Relaxed surfaces of WZr7N8 (Fm-3m)

Miller indices refer to the conventional cell with roughly a = 9.1 Å. A slab's termination, or an adsorbate's site, needn't be the most stable one. Unless it was free, the lattice is the bulk crystal's, which may come from another functional.

A (100) slab (16 N, 2 W and 14 Zr atoms), relaxed in r2SCAN with the first 16 atoms held:
32
Lattice="6.4335 0 0 0 6.4335 0 0 0 21.8275" pbc="T T F"
Zr 0 0 9.778
Zr 3.217 0 9.778
N 1.606 1.606 9.778
N 4.828 1.606 9.778
Zr 0 3.217 9.778
W 3.217 3.217 9.778
N 1.606 4.828 9.778
N 4.828 4.828 9.778
N 0 0 12.049
N 3.217 0 12.053
Zr 1.608 1.608 12.053
Zr 4.825 1.608 12.053
N 0 3.217 12.053
N 3.217 3.217 12.057
Zr 1.608 4.825 12.053
Zr 4.825 4.825 12.053
N 3.217 3.217 7.383
N 0 0 7.524
N 3.217 0 7.452
N 0 3.217 7.452
Zr 1.638 1.638 7.623
Zr 4.796 1.638 7.623
Zr 1.638 4.796 7.623
Zr 4.796 4.796 7.623
W 0 0 14.087
Zr 3.217 0 14.236
Zr 0 3.217 14.236
Zr 3.217 3.217 14.26
N 1.596 1.596 14.391
N 4.837 1.596 14.391
N 1.596 4.837 14.391
N 4.837 4.837 14.391

A (100) slab (16 N, 2 W and 14 Zr atoms), relaxed in r2SCAN with the first 16 atoms held:
32
Lattice="6.4335 0 0 0 6.4335 0 0 0 21.8275" pbc="T T F"
N 1.596 1.596 6.186
N 4.837 1.596 6.186
N 1.596 4.837 6.186
N 4.837 4.837 6.186
Zr 3.217 0 6.341
Zr 0 3.217 6.341
Zr 3.217 3.217 6.317
W 0 0 6.49
N 0 0 8.528
N 3.217 0 8.525
Zr 1.608 1.608 8.525
Zr 4.825 1.608 8.525
N 0 3.217 8.525
N 3.217 3.217 8.521
Zr 1.608 4.825 8.525
Zr 4.825 4.825 8.525
Zr 0 0 10.736
Zr 3.217 0 10.759
N 1.631 1.631 10.841
N 4.802 1.631 10.841
Zr 0 3.217 10.759
N 1.631 4.802 10.841
N 4.802 4.802 10.841
W 3.217 3.217 11.074
N 0 0 13.015
Zr 1.651 1.651 12.989
Zr 4.783 1.651 12.989
Zr 1.651 4.783 12.989
Zr 4.783 4.783 12.989
N 3.217 0 13.129
N 0 3.217 13.129
N 3.217 3.217 13.365

A (100) slab with H added as an adsorbate (1 H, 16 N, 2 W and 14 Zr atoms), relaxed in r2SCAN with the first 16 atoms held:
33
Lattice="6.4335 0 0 0 6.4335 0 0 0 21.8275" pbc="T T F"
N 3.217 3.217 6.133
N 3.217 0 6.202
N 0 3.217 6.202
N 0 0 6.274
Zr 1.638 1.638 6.373
Zr 4.796 1.638 6.373
Zr 1.638 4.796 6.373
Zr 4.796 4.796 6.373
Zr 0 0 8.528
Zr 3.217 0 8.528
N 1.606 1.606 8.528
N 4.828 1.606 8.528
Zr 0 3.217 8.528
W 3.217 3.217 8.528
N 1.606 4.828 8.528
N 4.828 4.828 8.528
N 0 0 10.675
Zr 1.57 1.57 10.817
Zr 4.864 1.57 10.817
Zr 1.57 4.864 10.817
Zr 4.864 4.864 10.817
N 3.217 0 10.898
N 0 3.217 10.898
N 3.217 3.217 10.857
W 0 0 12.958
Zr 3.217 0 13.044
Zr 0 3.217 13.044
Zr 3.217 3.217 13.012
N 1.625 1.625 13.115
N 4.808 1.625 13.115
N 1.625 4.808 13.115
N 4.808 4.808 13.115
H 0 0 14.698

A (100) slab with H added as an adsorbate (1 H, 16 N, 2 W and 14 Zr atoms), relaxed in r2SCAN with the first 16 atoms held:
33
Lattice="6.4335 0 0 0 6.4335 0 0 0 21.8275" pbc="T T F"
N 3.217 3.217 6.133
N 3.217 0 6.202
N 0 3.217 6.202
N 0 0 6.274
Zr 1.638 1.638 6.373
Zr 4.796 1.638 6.373
Zr 1.638 4.796 6.373
Zr 4.796 4.796 6.373
Zr 0 0 8.528
Zr 3.217 0 8.528
N 1.606 1.606 8.528
N 4.828 1.606 8.528
Zr 0 3.217 8.528
W 3.217 3.217 8.528
N 1.606 4.828 8.528
N 4.828 4.828 8.528
N 6.432 0.002 10.705
Zr 1.602 1.601 10.813
Zr 4.831 1.602 10.812
N 3.217 3.217 10.783
Zr 1.601 4.833 10.814
Zr 4.832 4.832 10.813
N 3.218 0 10.893
N 0 3.216 10.893
W 0.008 6.426 12.803
Zr 3.215 0 13.04
Zr 0 3.219 13.04
N 1.603 1.602 13.111
N 4.832 1.601 13.108
N 1.604 4.83 13.115
N 4.832 4.83 13.111
Zr 3.215 3.219 13.269
H 3.219 3.215 15.17

A (100) slab with N added as an adsorbate (17 N, 2 W and 14 Zr atoms), relaxed in r2SCAN with the first 16 atoms held:
33
Lattice="6.4335 0 0 0 6.4335 0 0 0 21.8275" pbc="T T F"
N 3.217 3.217 6.133
N 3.217 0 6.202
N 0 3.217 6.202
N 0 0 6.274
Zr 1.638 1.638 6.373
Zr 4.796 1.638 6.373
Zr 1.638 4.796 6.373
Zr 4.796 4.796 6.373
Zr 0 0 8.528
Zr 3.217 0 8.528
N 1.606 1.606 8.528
N 4.828 1.606 8.528
Zr 0 3.217 8.528
W 3.217 3.217 8.528
N 1.606 4.828 8.528
N 4.828 4.828 8.528
N 0 0 10.825
Zr 1.578 1.579 10.755
Zr 4.855 1.579 10.755
Zr 1.579 4.856 10.756
Zr 4.854 4.856 10.756
N 3.217 0.001 10.892
N 0 3.218 10.891
N 3.217 3.217 10.918
Zr 3.217 0.002 13.039
Zr 0 3.217 13.038
Zr 3.217 3.217 13.016
N 1.615 1.616 13.075
N 4.819 1.616 13.075
N 1.616 4.819 13.076
N 4.817 4.819 13.076
W 0 0 13.497
N 0 0 15.174

A (100) slab (16 N, 2 W and 14 Zr atoms), relaxed in r2SCAN with the first 16 atoms held:
32
Lattice="6.4335 0 0 0 6.4335 0 0 0 21.8275" pbc="T T F"
N 3.217 3.217 6.133
N 3.217 0 6.202
N 0 3.217 6.202
N 0 0 6.274
Zr 1.638 1.638 6.373
Zr 4.796 1.638 6.373
Zr 1.638 4.796 6.373
Zr 4.796 4.796 6.373
Zr 0 0 8.528
Zr 3.217 0 8.528
N 1.606 1.606 8.528
N 4.828 1.606 8.528
Zr 0 3.217 8.528
W 3.217 3.217 8.528
N 1.606 4.828 8.528
N 4.828 4.828 8.528
N 0 0.001 10.711
Zr 1.588 1.589 10.806
Zr 4.846 1.589 10.806
N 3.217 3.217 10.827
Zr 1.589 4.846 10.807
Zr 4.845 4.846 10.807
N 3.217 0.001 10.869
N 0 3.218 10.869
W 0 6.432 12.811
Zr 3.217 0.001 13.013
Zr 0 3.217 13.013
Zr 3.217 3.216 13.009
N 1.604 1.605 13.139
N 4.829 1.605 13.139
N 1.606 4.828 13.14
N 4.828 4.828 13.14

A (100) slab (16 N, 2 W and 14 Zr atoms), relaxed in HSE06+D4 with the first 16 atoms held:
32
Lattice="6.4335 0 0 0 6.4335 0 0 0 21.8275" pbc="T T F"
N 3.217 3.217 6.133
N 3.217 0 6.202
N 0 3.217 6.202
N 0 0 6.274
Zr 1.638 1.638 6.373
Zr 4.796 1.638 6.373
Zr 1.638 4.796 6.373
Zr 4.796 4.796 6.373
Zr 0 0 8.528
Zr 3.217 0 8.528
N 1.606 1.606 8.528
N 4.828 1.606 8.528
Zr 0 3.217 8.528
W 3.217 3.217 8.528
N 1.606 4.828 8.528
N 4.828 4.828 8.528
N 0 0 10.677
N 3.217 0 10.832
Zr 1.587 1.587 10.778
Zr 4.847 1.587 10.778
N 0 3.217 10.832
N 3.217 3.217 10.806
Zr 1.587 4.847 10.778
Zr 4.847 4.847 10.778
W 0 0 12.767
Zr 3.217 0 12.953
Zr 0 3.217 12.953
Zr 3.217 3.217 12.964
N 1.609 1.609 13.086
N 4.824 1.609 13.086
N 1.609 4.824 13.086
N 4.824 4.824 13.086

A (100) slab with H added as an adsorbate (1 H, 16 N, 2 W and 14 Zr atoms), relaxed in HSE06+D4 with the first 16 atoms held:
33
Lattice="6.4335 0 0 0 6.4335 0 0 0 21.8275" pbc="T T F"
N 3.217 3.217 6.133
N 3.217 0 6.202
N 0 3.217 6.202
N 0 0 6.274
Zr 1.638 1.638 6.373
Zr 4.796 1.638 6.373
Zr 1.638 4.796 6.373
Zr 4.796 4.796 6.373
Zr 0 0 8.528
Zr 3.217 0 8.528
N 1.606 1.606 8.528
N 4.828 1.606 8.528
Zr 0 3.217 8.528
W 3.217 3.217 8.528
N 1.606 4.828 8.528
N 4.828 4.828 8.528
N 0 0 10.641
Zr 1.564 1.564 10.781
Zr 4.87 1.564 10.781
N 3.217 3.217 10.827
Zr 1.564 4.87 10.781
Zr 4.87 4.87 10.781
N 3.217 0 10.874
N 0 3.217 10.874
W 0 0 12.891
Zr 3.217 0 12.988
Zr 0 3.217 12.988
Zr 3.217 3.217 12.95
N 1.632 1.632 13.052
N 4.801 1.632 13.052
N 1.632 4.801 13.052
N 4.801 4.801 13.052
H 0 0 14.633

A (100) slab with N added as an adsorbate (17 N, 2 W and 14 Zr atoms), relaxed in HSE06+D4 with the first 16 atoms held:
33
Lattice="6.4335 0 0 0 6.4335 0 0 0 21.8275" pbc="T T F"
N 3.217 3.217 6.133
N 3.217 0 6.202
N 0 3.217 6.202
N 0 0 6.274
Zr 1.638 1.638 6.373
Zr 4.796 1.638 6.373
Zr 1.638 4.796 6.373
Zr 4.796 4.796 6.373
Zr 0 0 8.528
Zr 3.217 0 8.528
N 1.606 1.606 8.528
N 4.828 1.606 8.528
Zr 0 3.217 8.528
W 3.217 3.217 8.528
N 1.606 4.828 8.528
N 4.828 4.828 8.528
Zr 1.574 1.575 10.724
Zr 4.859 1.575 10.724
Zr 1.575 4.859 10.724
Zr 4.859 4.859 10.724
N 0 0 10.799
N 3.217 0 10.864
N 0 3.217 10.864
N 3.217 3.217 10.875
Zr 3.217 0 12.972
N 1.629 1.629 13.012
N 4.805 1.629 13.012
Zr 0 3.217 12.972
Zr 3.217 3.216 12.954
N 1.63 4.804 13.012
N 4.804 4.804 13.012
W 0 0 13.395
N 0 0 15.065
